Relaxed structures: Pnma BaCl2(100) on F-43m GaAs(110)

3 cells of BaCl2(100) on 6 of GaAs(110), with [001] along [1-1-1]; the film is strained by +3.9% and −2.0% in the plane and −0.8% along its normal. The learned potential PET-MAD placed the film on the substrate, for up to three pairs of terminations. DFT then relaxed up to 6 Å on each side of the interface, with the rest of the substrate held and the rest of the film rigid, and the same atoms of each slab alone.

The interface (72 As, 30 Ba, 60 Cl and 72 Ga atoms), relaxed in r2SCAN+rVV10:
234
Lattice="7.9899 5.6497 0 -7.9899 11.2994 0 0 0 56" pbc="T T F"
As -0.008 1.229 6.719
As -4.003 6.878 6.719
As -0.008 6.878 6.719
As 3.987 6.878 6.719
As -4.003 12.528 6.719
As -0.008 12.528 6.719
Ga 1.99 2.421 7.388
Ga -2.005 8.071 7.388
Ga 1.99 8.071 7.388
Ga 5.985 8.071 7.388
Ga -2.005 13.72 7.388
Ga 1.99 13.72 7.388
Ga -0.001 0.015 8.873
Ga -3.996 5.665 8.873
Ga -0.001 5.665 8.873
Ga 3.994 5.665 8.873
Ga -3.996 11.314 8.873
Ga -0.001 11.314 8.873
As -2 4.246 8.973
As 1.995 4.246 8.973
As 5.99 4.246 8.973
As -5.995 9.896 8.973
As -2 9.896 8.973
As 1.995 9.896 8.973
As -0.001 1.387 10.938
As -3.996 7.037 10.938
As -0.001 7.037 10.938
As 3.994 7.037 10.938
As -3.996 12.687 10.938
As -0.001 12.687 10.938
Ga 1.997 2.811 10.97
Ga -1.998 8.46 10.97
Ga 1.997 8.46 10.97
Ga 5.992 8.46 10.97
Ga -1.998 14.11 10.97
Ga 1.997 14.11 10.97
Ga 0 0 12.952
As -1.998 4.237 12.952
As 1.998 4.237 12.952
As 5.992 4.237 12.952
Ga -3.995 5.65 12.952
Ga 0 5.65 12.952
Ga 3.995 5.65 12.952
As -5.992 9.887 12.952
As -1.997 9.887 12.952
As 1.997 9.887 12.952
Ga -3.995 11.299 12.952
Ga 0 11.299 12.952
As 0 1.412 14.949
Ga -1.997 2.825 14.949
Ga 1.998 2.825 14.949
As -3.995 7.062 14.949
As 0 7.062 14.949
As 3.995 7.062 14.949
Ga -5.992 8.475 14.949
Ga -1.998 8.475 14.949
Ga 1.998 8.475 14.949
As -3.995 12.712 14.949
As 0 12.712 14.949
Ga -1.998 14.124 14.949
Ga 0 0 16.947
As -1.998 4.237 16.947
As 1.998 4.237 16.947
As 5.992 4.237 16.947
Ga -3.995 5.65 16.947
Ga 0 5.65 16.947
Ga 3.995 5.65 16.947
As -5.992 9.887 16.947
As -1.997 9.887 16.947
As 1.997 9.887 16.947
Ga -3.995 11.299 16.947
Ga 0 11.299 16.947
As 0 1.412 18.944
Ga -1.997 2.825 18.944
Ga 1.998 2.825 18.944
As -3.995 7.062 18.944
As 0 7.062 18.944
As 3.995 7.062 18.944
Ga -5.992 8.475 18.944
Ga -1.998 8.475 18.944
Ga 1.998 8.475 18.944
As -3.995 12.712 18.944
As 0 12.712 18.944
Ga -1.998 14.124 18.944
Ga 0 0 20.942
As -1.998 4.237 20.942
As 1.998 4.237 20.942
As 5.992 4.237 20.942
Ga -3.995 5.65 20.942
Ga 0 5.65 20.942
Ga 3.995 5.65 20.942
As -5.992 9.887 20.942
As -1.997 9.887 20.942
As 1.997 9.887 20.942
Ga -3.995 11.299 20.942
Ga 0 11.299 20.942
As 0 1.412 22.939
Ga -1.997 2.825 22.939
Ga 1.998 2.825 22.939
As -3.995 7.062 22.939
As 0 7.062 22.939
As 3.995 7.062 22.939
Ga -5.992 8.475 22.939
Ga -1.998 8.475 22.939
Ga 1.998 8.475 22.939
As -3.995 12.712 22.939
As 0 12.712 22.939
Ga -1.998 14.124 22.939
Ga -0.012 0.022 24.936
As 5.985 4.245 24.944
Ga 0.017 5.63 24.926
Ga 3.99 5.673 24.945
As -5.999 9.9 24.906
As -2.022 9.865 24.942
Ga -0.006 11.242 24.88
Ga 4.005 11.238 24.873
Ga -4.01 11.317 24.948
As -1.981 4.209 24.975
As 2.012 4.221 24.995
As 1.992 9.842 24.974
As -3.957 6.997 26.827
As 0.011 12.705 26.805
Ga 2.039 14.036 26.814
As -0.031 1.482 26.926
As 0.019 7.053 26.932
As 3.972 7.13 26.938
Ga -1.966 14.123 26.946
Ga -1.979 8.445 26.952
As -4.012 12.762 26.976
Ga -2.028 2.887 27.077
Ga 1.971 2.888 27.099
Ga 1.969 8.538 27.093
Ga -3.995 10.902 28.536
Ga 4.049 5.409 28.622
Ga -0.018 11.143 28.621
Ga 0.032 16.684 28.58
Ga -0.063 5.41 28.707
Ga 3.912 11.121 28.705
As -6.021 9.65 28.826
As -1.958 9.735 29
As -1.98 15.361 29.011
As 1.937 9.781 29.232
As -2.048 4.132 29.255
As 2.009 4.203 29.266
Cl -4.254 7.31 30.309
Cl 0.899 0.886 30.539
Cl -0.405 12.738 30.596
Cl 4.521 6.394 30.815
Cl -0.703 7.123 31.038
Cl -3.808 11.205 31.5
Ba -6.223 9.156 32.026
Ba -3.329 14.134 31.956
Ba -0.898 10.18 32.17
Ba 1.914 6.573 32.25
Ba -1.047 1.959 32.353
Ba -3.17 5.736 32.457
Cl -1.017 15.859 32.994
Cl 4.106 8.554 33.147
Cl 1.769 11.801 33.089
Cl -0.37 4.841 33.827
Cl -3.07 8.599 33.915
Cl -5.837 12.765 33.902
Cl 3.604 4.968 34.323
Cl 0.807 8.592 34.373
Cl -1.737 12.499 34.355
Cl 1.491 14.782 35.235
Cl 6.757 7.248 35.37
Cl 4.186 11.027 35.47
Ba 1.268 3.338 36.135
Ba -1.395 7.104 36.135
Ba 3.931 8.045 36.136
Ba -4.059 10.871 36.135
Ba 1.268 11.811 36.136
Ba -1.395 15.578 36.136
Cl 1.475 6.305 36.94
Cl -1.188 10.071 36.94
Cl -3.851 13.838 36.94
Cl -1.725 4.039 37.848
Cl -4.388 7.806 37.848
Cl -7.052 11.572 37.848
Cl 4.876 5.877 38.3
Cl 2.213 9.643 38.3
Cl -0.45 13.41 38.3
Cl 1.671 3.615 39.212
Cl -0.993 7.381 39.212
Cl -3.656 11.147 39.212
Ba -0.783 1.871 40.016
Ba -3.446 5.638 40.016
Ba 1.88 6.58 40.017
Ba -6.109 9.404 40.016
Ba -0.784 10.346 40.017
Ba -3.447 14.113 40.017
Cl 4.335 8.322 40.821
Cl 1.671 12.088 40.821
Cl -0.992 15.855 40.821
Cl -0.45 4.937 41.733
Cl -3.113 8.704 41.733
Cl -5.776 12.47 41.733
Cl 3.598 4.982 42.186
Cl 0.935 8.748 42.186
Cl -1.728 12.515 42.186
Cl 6.804 7.244 43.092
Cl 4.14 11.011 43.092
Cl 1.477 14.777 43.092
Ba 1.268 3.338 43.898
Ba -1.395 7.104 43.898
Ba 3.931 8.045 43.899
Ba -4.059 10.871 43.898
Ba 1.268 11.811 43.899
Ba -1.395 15.578 43.899
Cl 1.494 6.322 44.658
Cl -1.169 10.089 44.658
Cl -3.833 13.855 44.658
Cl -1.74 4.035 45.64
Cl -4.403 7.801 45.64
Cl -7.066 11.568 45.64
Cl 4.852 5.871 46.157
Cl 2.189 9.637 46.157
Cl -0.474 13.403 46.157
Cl 1.792 3.702 46.948
Cl -0.871 7.468 46.948
Cl -3.535 11.235 46.948
Ba 1.919 6.621 47.675
Ba -0.744 10.387 47.675
Ba -3.407 14.154 47.675
Ba -0.703 1.952 47.992
Ba -3.367 5.719 47.992
Ba -6.03 9.485 47.992
Cl 4.254 8.283 48.895
Cl 1.59 12.049 48.895
Cl -1.073 15.816 48.895
Cl -0.598 4.851 49.226
Cl -3.262 8.618 49.226
Cl -5.925 12.384 49.226

The strained slab of Pnma BaCl2(100) alone (30 Ba and 60 Cl atoms), relaxed in r2SCAN+rVV10:
90
Lattice="7.9899 5.6497 0 -7.9899 11.2994 0 0 0 32" pbc="T T F"
Cl 4.745 5.803 6.825
Cl 2.083 9.57 6.825
Cl -0.582 13.335 6.824
Cl 1.581 3.567 7.18
Cl -1.082 7.333 7.18
Cl -3.745 11.1 7.179
Ba 1.956 6.657 8.031
Ba -0.708 10.423 8.031
Ba -3.37 14.19 8.03
Ba -0.773 1.9 8.347
Ba -3.438 5.666 8.346
Ba -6.099 9.434 8.348
Cl 4.435 8.407 9.079
Cl 1.772 12.175 9.079
Cl -0.891 15.941 9.079
Cl -0.504 4.916 9.876
Cl -3.168 8.683 9.876
Cl -5.831 12.448 9.875
Cl 3.583 4.979 10.381
Cl 0.92 8.746 10.381
Cl -1.744 12.512 10.381
Cl 6.802 7.256 11.365
Cl 4.139 11.022 11.364
Cl 1.476 14.789 11.365
Ba 1.256 3.336 12.118
Ba -1.408 7.102 12.118
Ba 3.919 8.043 12.12
Ba -4.071 10.869 12.118
Ba 1.256 11.809 12.12
Ba -1.407 15.576 12.12
Cl 1.463 6.303 12.924
Cl -1.2 10.069 12.924
Cl -3.863 13.836 12.924
Cl -1.737 4.037 13.832
Cl -4.401 7.804 13.832
Cl -7.064 11.57 13.832
Cl 4.864 5.875 14.284
Cl 2.201 9.641 14.284
Cl -0.463 13.408 14.284
Cl 1.659 3.613 15.195
Cl -1.005 7.379 15.195
Cl -3.668 11.145 15.195
Ba -0.795 1.869 16
Ba -3.458 5.636 16
Ba 1.867 6.578 16
Ba -6.121 9.402 16
Ba -0.796 10.345 16
Ba -3.459 14.111 16
Cl 4.322 8.32 16.805
Cl 1.659 12.086 16.805
Cl -1.004 15.853 16.805
Cl -0.462 4.935 17.716
Cl -3.125 8.702 17.716
Cl -5.788 12.468 17.716
Cl 3.586 4.98 18.169
Cl 0.923 8.746 18.169
Cl -1.74 12.513 18.169
Cl 6.792 7.242 19.076
Cl 4.128 11.009 19.076
Cl 1.465 14.775 19.076
Ba 1.256 3.336 19.882
Ba -1.408 7.102 19.882
Ba 3.919 8.043 19.883
Ba -4.071 10.869 19.882
Ba 1.256 11.809 19.883
Ba -1.407 15.576 19.883
Cl 1.482 6.321 20.642
Cl -1.181 10.087 20.642
Cl -3.845 13.853 20.642
Cl -1.752 4.033 21.623
Cl -4.415 7.8 21.623
Cl -7.078 11.566 21.623
Cl 4.84 5.869 22.141
Cl 2.177 9.635 22.141
Cl -0.487 13.402 22.141
Cl 1.78 3.7 22.931
Cl -0.883 7.466 22.931
Cl -3.547 11.233 22.931
Ba 1.907 6.619 23.659
Ba -0.756 10.385 23.659
Ba -3.419 14.152 23.659
Ba -0.715 1.95 23.975
Ba -3.379 5.717 23.975
Ba -6.042 9.483 23.975
Cl 4.242 8.281 24.878
Cl 1.578 12.048 24.878
Cl -1.085 15.814 24.878
Cl -0.61 4.849 25.21
Cl -3.274 8.616 25.21
Cl -5.937 12.382 25.21
